Relaxed crystal structures

In8SbAs7 (F-43m), relaxed in HSE06+D3:
{"group": "F-43m", "cell": {"a": 12.155}, "sites": [["In", "16e", 0.1294, 0.1294, 0.1294], ["In", "16e", 0.6247, 0.6247, 0.6247], ["Sb", "4a", 0, 0, 0], ["As", "4b", 0.5, 0.5, 0.5], ["As", "24g", 0.5007, 0.25, 0.25]]}

KMgAs (P4/nmm), relaxed in HSE06+D3:
{"group": "P4/nmm", "origin": 2, "cell": {"a": 4.453, "c": 7.536}, "sites": [["K", "2c", 0.25, 0.25, 0.6395], ["Mg", "2a", 0.75, 0.25, 0], ["As", "2c", 0.25, 0.25, 0.1959]]}

CsMgAs (P4/nmm), relaxed in HSE06+D3:
{"group": "P4/nmm", "origin": 2, "cell": {"a": 4.547, "c": 8.274}, "sites": [["Cs", "2c", 0.25, 0.25, 0.638], ["Mg", "2a", 0.75, 0.25, 0], ["As", "2c", 0.25, 0.25, 0.1734]]}

RbMgAs (P4/nmm), relaxed in HSE06+D3:
{"group": "P4/nmm", "origin": 2, "cell": {"a": 4.508, "c": 7.839}, "sites": [["Rb", "2c", 0.25, 0.25, 0.6384], ["Mg", "2a", 0.75, 0.25, 0], ["As", "2c", 0.25, 0.25, 0.1852]]}

Rb2LiAlAs2 (Ibam), relaxed in HSE06+D3:
{"group": "Ibam", "cell": {"a": 6.249, "b": 15.276, "c": 6.205}, "sites": [["Al", "4a", 0, 0, 0.25], ["Li", "4b", 0.5, 0, 0.25], ["As", "8j", 0.2259, 0.088, 0], ["Rb", "8j", 0.7265, 0.1765, 0]]}

Rb3Li2SiAs3 (C2/m), relaxed in HSE06+D3:
{"group": "C2/m", "cell": {"a": 6.239, "b": 18.639, "c": 7.536, "beta": 89.08}, "sites": [["Si", "4g", 0, 0.0884, 0], ["Li", "4g", 0, 0.2542, 0], ["Li", "4g", 0, 0.4191, 0], ["As", "4i", 0.2059, 0, 0.162], ["As", "8j", 0.7695, 0.16, 0.1753], ["Rb", "4i", 0.7313, 0, 0.3613], ["Rb", "8j", 0.261, 0.1683, 0.3455]]}

KBeAs (P4/nmm), relaxed in HSE06+D3:
{"group": "P4/nmm", "origin": 2, "cell": {"a": 3.956, "c": 7.451}, "sites": [["K", "2c", 0.25, 0.25, 0.6482], ["Be", "2a", 0.75, 0.25, 0], ["As", "2c", 0.25, 0.25, 0.1691]]}

Cs2LiAlAs2 (Ibam), relaxed in HSE06+D3:
{"group": "Ibam", "cell": {"a": 6.341, "b": 16.14, "c": 6.265}, "sites": [["Al", "4a", 0, 0, 0.25], ["Li", "4b", 0.5, 0, 0.25], ["As", "8j", 0.2242, 0.0818, 0], ["Cs", "8j", 0.7254, 0.1766, 0]]}

Rb2LiAlAs2 (Cmce), relaxed in HSE06+D3:
{"group": "Cmce", "cell": {"a": 12.24, "b": 15.531, "c": 6.168}, "sites": [["Al", "8d", 0.1303, 0, 0], ["Li", "8d", 0.3809, 0, 0], ["As", "8f", 0, 0.0895, 0.2131], ["As", "8e", 0.25, 0.9125, 0.25], ["Rb", "8f", 0, 0.1776, 0.7144], ["Rb", "8e", 0.25, 0.1787, 0.25]]}

Rb2LiAlAs2 (Pmma), relaxed in HSE06+D3:
{"group": "Pmma", "cell": {"a": 10.615, "b": 4.184, "c": 7.434}, "sites": [["Rb", "2a", 0, 0, 0], ["Rb", "2d", 0, 0.5, 0.5], ["Al", "2e", 0.25, 0, 0.3485], ["As", "2e", 0.25, 0, 0.6606], ["Li", "2f", 0.25, 0.5, 0.823], ["As", "2f", 0.25, 0.5, 0.1686]]}
